Relaxed structures: Sc2Zn3Al

One point defect at a time was put into Sc2Zn3Al: Al-on-Sc antisite; Zn vacancy. The perfect cell has 36 atoms. Its lattice was held, and the atoms relaxed.

Sc2Zn3Al (P63/mmc), relaxed in PBEsol:
{"group": "P6_3/mmc", "cell": {"a": 5.231, "c": 8.362}, "sites": [["Al", "2a", 0, 0, 0], ["Sc", "4f", "1/3", "2/3", 0.0618], ["Zn", "6h", 0.1733, 0.3467, 0.75]]}

Sc2Zn3Al (P63/mmc), relaxed in r2SCAN+D3(BJ):
{"group": "P6_3/mmc", "cell": {"a": 5.229, "c": 8.351}, "sites": [["Al", "2a", 0, 0, 0], ["Sc", "4f", "1/3", "2/3", 0.0624], ["Zn", "6h", 0.1732, 0.3464, 0.75]]}

A neutral Al-on-Sc antisite in Sc2Zn3Al (P63/mmc), 36-atom cell, relaxed in r2SCAN:
{"group": "P31m", "cell": {"a": 9.122, "c": 8.409}, "sites": [["Al", "1a", 0, 0, 0.066], ["Al", "3c", 0, 0.6619, 0.9991], ["Al", "3c", 0, 0.6664, 0.4983], ["Sc", "1a", 0, 0, 0.4318], ["Sc", "2b", "1/3", "2/3", 0.059], ["Sc", "2b", "1/3", "2/3", 0.4404], ["Sc", "3c", 0, 0.322, 0.9414], ["Sc", "3c", 0, 0.3328, 0.5639], ["Zn", "3c", 0, 0.4938, 0.2487], ["Zn", "3c", 0, 0.8398, 0.7487], ["Zn", "6d", 0.1623, 0.338, 0.2505], ["Zn", "6d", 0.1737, 0.6688, 0.75]]}

A neutral Al-on-Sc antisite in Sc2Zn3Al (P63/mmc), 36-atom cell, relaxed in PBEsol:
{"group": "P31m", "cell": {"a": 9.06, "c": 8.362}, "sites": [["Al", "1a", 0, 0, 0.9332], ["Al", "3c", 0, 0.3338, 0.5016], ["Al", "3c", 0, 0.3387, 0.001], ["Sc", "1a", 0, 0, 0.5676], ["Sc", "2b", "1/3", "2/3", 0.5601], ["Sc", "2b", "1/3", "2/3", 0.9412], ["Sc", "3c", 0, 0.667, 0.436], ["Sc", "3c", 0, 0.6779, 0.0587], ["Zn", "3c", 0, 0.1603, 0.2515], ["Zn", "3c", 0, 0.5062, 0.7512], ["Zn", "6d", 0.1623, 0.8242, 0.7494], ["Zn", "6d", 0.1739, 0.5052, 0.2501]]}

A neutral Al-on-Sc antisite in Sc2Zn3Al (P63/mmc), 36-atom cell, relaxed in r2SCAN+D3(BJ):
{"group": "P31m", "cell": {"a": 9.058, "c": 8.351}, "sites": [["Al", "1a", 0, 0, 0.9335], ["Al", "3c", 0, 0.3336, 0.5016], ["Al", "3c", 0, 0.3377, 0.0009], ["Sc", "1a", 0, 0, 0.5676], ["Sc", "2b", "1/3", "2/3", 0.5604], ["Sc", "2b", "1/3", "2/3", 0.9407], ["Sc", "3c", 0, 0.6669, 0.4358], ["Sc", "3c", 0, 0.6775, 0.0591], ["Zn", "3c", 0, 0.1603, 0.2511], ["Zn", "3c", 0, 0.506, 0.7514], ["Zn", "6d", 0.162, 0.8247, 0.7495], ["Zn", "6d", 0.1736, 0.505, 0.25]]}

A neutral Zn vacancy in Sc2Zn3Al (P63/mmc), 36-atom cell, relaxed in r2SCAN:
{"group": "Amm2", "cell": {"a": 8.409, "b": 15.799, "c": 9.122}, "sites": [["Al", "4c", 0.2534, 0, 0.6641], ["Al", "8f", 0.2505, 0.1658, 0.1677], ["Sc", "4c", 0.1909, 0, 0.3338], ["Sc", "4c", 0.3109, 0, 0.0003], ["Sc", "8f", 0.1896, 0.1653, 0.8314], ["Sc", "8f", 0.3101, 0.1694, 0.4999], ["Zn", "2a", 0, 0, 0.836], ["Zn", "4d", 0, 0.0795, 0.0803], ["Zn", "4d", 0, 0.0862, 0.5789], ["Zn", "4d", 0, 0.1667, 0.3395], ["Zn", "4d", 0, 0.2474, 0.5783], ["Zn", "4e", 0.5, 0.0789, 0.264], ["Zn", "4e", 0.5, 0.0857, 0.7515], ["Zn", "4e", 0.5, 0.1653, 0.9937], ["Zn", "4e", 0.5, 0.2464, 0.7532]]}

A neutral Zn vacancy in Sc2Zn3Al (P63/mmc), 36-atom cell, relaxed in PBEsol:
{"group": "Amm2", "cell": {"a": 8.362, "b": 15.692, "c": 9.06}, "sites": [["Al", "4c", 0.2459, 0, 0.3297], ["Al", "8f", 0.2494, 0.1656, 0.8343], ["Sc", "4c", 0.1892, 0, 0.6668], ["Sc", "4c", 0.3097, 0, 0.0003], ["Sc", "8f", 0.1902, 0.1696, 0.1666], ["Sc", "8f", 0.3103, 0.1651, 0.4982], ["Zn", "2b", 0.5, 0, 0.5027], ["Zn", "4d", 0, 0.0787, 0.932], ["Zn", "4d", 0, 0.086, 0.4177], ["Zn", "4d", 0, 0.1654, 0.6602], ["Zn", "4d", 0, 0.2466, 0.42], ["Zn", "4e", 0.5, 0.0794, 0.7467], ["Zn", "4e", 0.5, 0.0863, 0.2458], ["Zn", "4e", 0.5, 0.1666, 0.0062], ["Zn", "4e", 0.5, 0.2475, 0.245]]}

A neutral Zn vacancy in Sc2Zn3Al (P63/mmc), 36-atom cell, relaxed in r2SCAN+D3(BJ):
{"group": "Amm2", "cell": {"a": 8.351, "b": 15.688, "c": 9.058}, "sites": [["Al", "4c", 0.2462, 0, 0.3302], ["Al", "8f", 0.2494, 0.1658, 0.8344], ["Sc", "4c", 0.1885, 0, 0.6669], ["Sc", "4c", 0.3095, 0, 0.0005], ["Sc", "8f", 0.1894, 0.1692, 0.1667], ["Sc", "8f", 0.311, 0.1652, 0.4981], ["Zn", "2b", 0.5, 0, 0.5025], ["Zn", "4d", 0, 0.0789, 0.9309], ["Zn", "4d", 0, 0.0857, 0.4178], ["Zn", "4d", 0, 0.1652, 0.6605], ["Zn", "4d", 0, 0.2465, 0.42], ["Zn", "4e", 0.5, 0.0795, 0.747], ["Zn", "4e", 0.5, 0.0861, 0.2455], ["Zn", "4e", 0.5, 0.1668, 0.006], ["Zn", "4e", 0.5, 0.2475, 0.2452]]}
